Relaxed structures: C2/m MgV2O6(001) on C2/c BiVO4(110)

2 cells of MgV2O6(001) on 1 of BiVO4(110), with [110] along [001]; the film is strained by +3.5% and −2.7% in the plane and +0.7% along its normal. The learned potential PET-MAD placed the film on the substrate, for up to three pairs of terminations. DFT then relaxed up to 6 Å on each side of the interface, with the rest of the substrate held and the rest of the film rigid, and the same atoms of each slab alone.

The interface (8 Bi, 6 Mg, 68 O and 20 V atoms), relaxed in r2SCAN+rVV10:
102
Lattice="5.1104 0 0 -2.5544 6.323 0 0 0 50.4" pbc="T T F"
O 2.999 3.998 6.714
Bi 1.324 2.122 6.947
O -0.644 6.286 7.126
O 4.568 1.022 7.59
V -1.162 4.812 7.79
O 0.271 3.776 8.085
O 2.407 2.218 8.798
V 3.817 1.169 9.089
O -1.978 5.037 9.328
O 0.594 6.094 9.856
O -0.105 1.76 10.124
Bi 1.328 3.891 10.184
Bi 1.304 0.146 11.434
O 2.586 2.226 11.549
O -0.561 4.168 11.778
O 1.994 5.145 12.21
V 3.836 2.811 12.566
O 0.003 1.681 12.857
O 2.558 0.281 13.454
V 1.281 5.473 13.745
O 3.123 3.14 14.102
O 0.568 4.116 14.534
O 2.558 6.018 14.777
Bi 1.28 1.78 14.908
Bi -1.275 4.433 16.083
O 2.557 0.195 16.214
O -0.563 2.097 16.457
O 1.992 3.074 16.89
V 3.834 0.74 17.246
O 2.557 5.932 17.537
O 0.002 4.533 18.134
V 1.279 3.402 18.425
O 3.121 1.069 18.781
O 0.583 2.018 19.15
O 2.556 3.94 19.465
Bi -1.282 6.061 19.553
Bi 3.791 2.36 20.795
O 0.116 4.375 20.834
O 4.518 0.056 21.092
O 1.942 1.153 21.578
V 1.322 4.981 21.87
O 2.691 3.912 22.258
O -0.193 2.444 22.937
V 1.153 1.325 23.116
O 0.498 5.255 23.312
O -2.007 6.219 23.736
Bi -1.211 4.127 24.14
O 2.23 1.97 24.272
O 1.127 3.596 25.739
O 2.656 0.111 25.942
V 2.193 1.858 26.248
V 1.042 5.091 26.634
O 3.591 2.545 26.744
O 2.605 5.534 26.918
O 1.234 1.655 27.615
O 0.187 4.744 28.043
Mg -0.341 2.798 28.526
Mg -1.531 5.96 28.582
O 4.357 0.835 29.244
O 3.073 3.954 29.261
O 2.028 0.009 30.276
O 0.753 3.096 30.262
V 3.559 0.52 30.684
V 2.255 3.663 30.685
O 3.141 2.184 31.281
O 1.864 5.346 31.281
O 0.083 1.128 31.98
O -1.194 4.289 31.98
V -0.316 2.799 32.568
V -1.593 5.961 32.568
O 2.455 0.243 32.989
O 1.178 3.404 32.989
O 4.007 2.471 34.013
O 2.73 5.633 34.013
Mg 3.534 0.532 34.692
Mg 2.257 3.694 34.692
O 1.793 1.754 35.368
O 0.516 4.915 35.368
O 4.619 0.822 36.393
O 3.341 3.983 36.393
V 1.003 1.424 36.812
V -0.275 4.585 36.812
O 0.603 3.094 37.4
O -0.674 6.255 37.4
O 2.655 2.037 38.099
O 1.378 5.199 38.099
V 3.52 0.545 38.7
V 2.243 3.706 38.7
O -0.081 1.087 39.138
O -1.358 4.248 39.138
O 2.7 0.238 40.118
O 1.423 3.4 40.118
Mg 0.984 1.434 40.843
Mg -0.293 4.596 40.843
O -0.644 2.652 41.625
O -1.921 5.814 41.625
O 2.119 1.771 42.484
O 0.841 4.932 42.484
V 3.561 2.317 42.995
V 2.283 5.479 42.995
O 4.419 0.824 43.677
O 3.142 3.986 43.677

The slab of C2/c BiVO4(110) alone (8 Bi, 32 O and 8 V atoms), relaxed in r2SCAN+rVV10:
48
Lattice="5.1104 0 0 -2.5544 6.323 0 0 0 30.72" pbc="T T F"
O 2.999 3.998 6.58
Bi 1.324 2.122 6.813
O -0.644 6.286 6.992
O 4.568 1.022 7.456
V -1.162 4.812 7.656
O 0.271 3.776 7.951
O 2.407 2.218 8.665
V 3.817 1.169 8.955
O -1.978 5.037 9.194
O 0.594 6.094 9.722
O -0.105 1.76 9.99
Bi 1.328 3.891 10.05
Bi 1.304 0.146 11.3
O 2.586 2.226 11.415
O -0.561 4.168 11.644
O 1.994 5.145 12.076
V 3.836 2.811 12.433
O 0.003 1.681 12.723
O 2.558 0.281 13.32
V 1.281 5.473 13.611
O 3.123 3.14 13.968
O 0.568 4.116 14.4
O 2.558 6.018 14.643
Bi 1.28 1.78 14.775
Bi -1.275 4.433 15.949
O 2.557 0.195 16.08
O -0.563 2.097 16.324
O 1.992 3.074 16.756
V 3.834 0.74 17.113
O 2.557 5.932 17.403
O 0.002 4.533 18
V 1.279 3.402 18.291
O 3.121 1.069 18.648
O 0.601 2.016 19.035
O 2.537 3.976 19.315
Bi -1.29 6.05 19.415
Bi 3.789 2.312 20.665
O 0.124 4.436 20.733
O 4.53 0.111 20.997
O 1.993 1.182 21.523
V 1.315 5.031 21.764
O 2.734 3.988 22.06
O -0.267 2.419 22.773
V 1.173 1.389 23.061
O 0.565 5.179 23.267
O -1.89 6.233 23.721
Bi -1.296 4.068 23.904
O 2.127 2.211 24.132

The strained slab of C2/m MgV2O6(001) alone (6 Mg, 36 O and 12 V atoms), relaxed in r2SCAN+rVV10:
54
Lattice="5.1104 0 0 -2.5544 6.323 0 0 0 32" pbc="T T F"
O 2.653 0.243 7.023
O 1.376 3.404 7.023
V 2.242 1.916 7.701
V 0.965 5.078 7.701
O 3.688 2.464 8.202
O 2.411 5.625 8.202
O 1.354 1.585 9.081
O 0.076 4.747 9.081
Mg -0.292 2.798 9.852
Mg -1.57 5.96 9.852
O 4.378 0.833 10.571
O 3.1 3.995 10.571
O 0.766 3.144 11.554
O -0.511 6.306 11.554
V 3.555 0.522 11.99
V 2.278 3.683 11.99
O 3.145 2.193 12.591
O 1.868 5.354 12.591
O 0.087 1.136 13.29
O -1.19 4.297 13.29
V -0.312 2.808 13.878
V -1.589 5.969 13.878
O 2.459 0.251 14.299
O 1.182 3.413 14.299
O 4.011 2.48 15.323
O 2.734 5.641 15.323
Mg 3.538 0.541 16.002
Mg 2.261 3.702 16.002
O 1.797 1.762 16.678
O 0.52 4.923 16.678
O 4.623 0.83 17.703
O 3.345 3.992 17.703
V 1.007 1.432 18.122
V -0.271 4.593 18.122
O 0.607 3.102 18.71
O -0.67 6.264 18.71
O 2.659 2.045 19.409
O 1.382 5.207 19.409
V 3.524 0.553 20.011
V 2.247 3.715 20.011
O -0.077 1.095 20.448
O -1.354 4.257 20.448
O 2.704 0.246 21.428
O 1.427 3.408 21.428
Mg 0.988 1.442 22.153
Mg -0.289 4.604 22.153
O -0.64 2.661 22.935
O -1.918 5.822 22.935
O 2.123 1.779 23.794
O 0.845 4.941 23.794
V 3.564 2.325 24.305
V 2.287 5.487 24.305
O 4.423 0.832 24.987
O 3.146 3.994 24.987
